Relaxed crystal structures

Sr6Bi3O (Cmc21), relaxed in r2SCAN+rVV10:
{"group": "Cmc2_1", "cell": {"a": 12.804, "b": 15.92, "c": 7.674}, "sites": [["Sr", "4a", 0, 0.052, 0], ["Sr", "4a", 0, 0.2162, 0.4246], ["Sr", "8b", 0.1457, 0.2583, 0.9784], ["Sr", "8b", 0.1576, 0.4828, 0.4338], ["Bi", "4a", 0, 0.3809, 0.7122], ["Bi", "8b", 0.1777, 0.1062, 0.6637], ["O", "4a", 0, 0.1911, 0.1171]]}

Sc3Ru4Bi (Im-3m), relaxed in r2SCAN+rVV10:
{"group": "Im-3m", "cell": {"a": 6.403}, "sites": [["Bi", "2a", 0, 0, 0], ["Sc", "6b", 0, 0.5, 0.5], ["Ru", "8c", 0.25, 0.25, 0.25]]}

Ba6Mg2Bi (P-62m), relaxed in r2SCAN+rVV10:
{"group": "P-62m", "cell": {"a": 9.986, "c": 5.078}, "sites": [["Ba", "3f", 0.2546, 0, 0], ["Ba", "3g", 0.6076, 0, 0.5], ["Mg", "2c", "1/3", "2/3", 0], ["Bi", "1b", 0, 0, 0.5]]}

Li7MgBi (P3m1), relaxed in r2SCAN+rVV10:
{"group": "P3m1", "cell": {"a": 4.726, "c": 9.006}, "sites": [["Bi", "1a", 0, 0, 0], ["Li", "1b", "1/3", "2/3", 0.1196], ["Li", "1c", "2/3", "1/3", 0.2075], ["Li", "1a", 0, 0, 0.3223], ["Mg", "1b", "1/3", "2/3", 0.4644], ["Li", "1c", "2/3", "1/3", 0.5457], ["Li", "1a", 0, 0, 0.6737], ["Li", "1b", "1/3", "2/3", 0.8075], ["Li", "1c", "2/3", "1/3", 0.887]]}

Li7CaBi (P3m1), relaxed in r2SCAN+rVV10:
{"group": "P3m1", "cell": {"a": 4.799, "c": 9.971}, "sites": [["Bi", "1a", 0, 0, 0], ["Li", "1b", "1/3", "2/3", 0.0963], ["Li", "1c", "2/3", "1/3", 0.1908], ["Li", "1a", 0, 0, 0.2842], ["Ca", "1b", "1/3", "2/3", 0.4562], ["Li", "1c", "2/3", "1/3", 0.6023], ["Li", "1a", 0, 0, 0.7051], ["Li", "1b", "1/3", "2/3", 0.8093], ["Li", "1c", "2/3", "1/3", 0.8993]]}

Li3Sr2Bi (R-3m), relaxed in r2SCAN+rVV10:
{"group": "R-3m", "cell": {"a": 6.131, "c": 16.413}, "sites": [["Sr", "6c", 0, 0, 0.3744], ["Li", "9d", 0.5, 0, 0.5], ["Bi", "3a", 0, 0, 0]]}

Hf3Ru4Bi (Im-3m), relaxed in r2SCAN+rVV10:
{"group": "Im-3m", "cell": {"a": 6.467}, "sites": [["Bi", "2a", 0, 0, 0], ["Hf", "6b", 0, 0.5, 0.5], ["Ru", "8c", 0.25, 0.25, 0.25]]}

Sc3Hf3Ru8Bi2 (Pm-3m), relaxed in PBEsol:
{"group": "Pm-3m", "cell": {"a": 6.41}, "sites": [["Bi", "1a", 0, 0, 0], ["Bi", "1b", 0.5, 0.5, 0.5], ["Hf", "3c", 0, 0.5, 0.5], ["Sc", "3d", 0.5, 0, 0], ["Ru", "8g", 0.2505, 0.2505, 0.2505]]}

Zr3Ru4Bi (Im-3m), relaxed in r2SCAN+rVV10:
{"group": "Im-3m", "cell": {"a": 6.509}, "sites": [["Bi", "2a", 0, 0, 0], ["Zr", "6b", 0, 0.5, 0.5], ["Ru", "8c", 0.25, 0.25, 0.25]]}

ScTi2Ru4Bi (I4/mmm), relaxed in PBEsol:
{"group": "I4/mmm", "cell": {"a": 6.274, "c": 6.265}, "sites": [["Bi", "2a", 0, 0, 0], ["Sc", "2b", 0, 0, 0.5], ["Ti", "4c", 0, 0.5, 0], ["Ru", "8f", 0.25, 0.25, 0.25]]}

ScZr2Ru4Bi (I4/mmm), relaxed in r2SCAN+rVV10:
{"group": "I4/mmm", "cell": {"a": 6.458, "c": 6.497}, "sites": [["Bi", "2a", 0, 0, 0], ["Sc", "2b", 0, 0, 0.5], ["Zr", "4c", 0, 0.5, 0], ["Ru", "8f", 0.25, 0.25, 0.25]]}

Li7BaBi (P3m1), relaxed in PBEsol:
{"group": "P3m1", "cell": {"a": 4.698, "c": 11.688}, "sites": [["Bi", "1a", 0, 0, 0], ["Li", "1b", "1/3", "2/3", 0.088], ["Li", "1c", "2/3", "1/3", 0.1606], ["Li", "1a", 0, 0, 0.2425], ["Ba", "1b", "1/3", "2/3", 0.4599], ["Li", "1c", "2/3", "1/3", 0.6699], ["Li", "1a", 0, 0, 0.7497], ["Li", "1b", "1/3", "2/3", 0.8372], ["Li", "1c", "2/3", "1/3", 0.9198]]}

Li7RuBi (P3m1), relaxed in PBEsol:
{"group": "P3m1", "cell": {"a": 4.504, "c": 8.147}, "sites": [["Bi", "1a", 0, 0, 0], ["Li", "1b", "1/3", "2/3", 0.1424], ["Li", "1c", "2/3", "1/3", 0.2297], ["Li", "1a", 0, 0, 0.3472], ["Ru", "1b", "1/3", "2/3", 0.4703], ["Li", "1c", "2/3", "1/3", 0.538], ["Li", "1a", 0, 0, 0.6454], ["Li", "1b", "1/3", "2/3", 0.7828], ["Li", "1c", "2/3", "1/3", 0.8835]]}

ScZr5Ru8Bi2 (P4/mmm), relaxed in r2SCAN+rVV10:
{"group": "P4/mmm", "cell": {"a": 6.48, "c": 6.511}, "sites": [["Bi", "1a", 0, 0, 0], ["Bi", "1d", 0.5, 0.5, 0.5], ["Sc", "1b", 0, 0, 0.5], ["Zr", "1c", 0.5, 0.5, 0], ["Zr", "2f", 0, 0.5, 0], ["Zr", "2e", 0, 0.5, 0.5], ["Ru", "8r", 0.2503, 0.2503, 0.2491]]}

Zr3Ru4Bi (P4/mmm), relaxed in r2SCAN+rVV10:
{"group": "P4/mmm", "cell": {"a": 4.619, "c": 6.515}, "sites": [["Bi", "1a", 0, 0, 0], ["Zr", "1c", 0.5, 0.5, 0], ["Zr", "1b", 0, 0, 0.5], ["Zr", "1d", 0.5, 0.5, 0.5], ["Ru", "4i", 0, 0.5, 0.2569]]}

Zr3Ru4Bi (P4/mmm), relaxed in r2SCAN+rVV10:
{"group": "P4/mmm", "cell": {"a": 3.282, "c": 13.16}, "sites": [["Bi", "1a", 0, 0, 0], ["Ru", "2h", 0.5, 0.5, 0.142], ["Zr", "2g", 0, 0, 0.2527], ["Ru", "2h", 0.5, 0.5, 0.3793], ["Zr", "1b", 0, 0, 0.5]]}

Zr3Ru4Bi (R-3m), relaxed in r2SCAN+rVV10:
{"group": "R-3m", "cell": {"a": 4.594, "c": 22.879}, "sites": [["Bi", "3a", 0, 0, 0], ["Ru", "6c", 0, 0, 0.1283], ["Zr", "6c", 0, 0, 0.2513], ["Ru", "6c", 0, 0, 0.3816], ["Zr", "3b", 0, 0, 0.5]]}
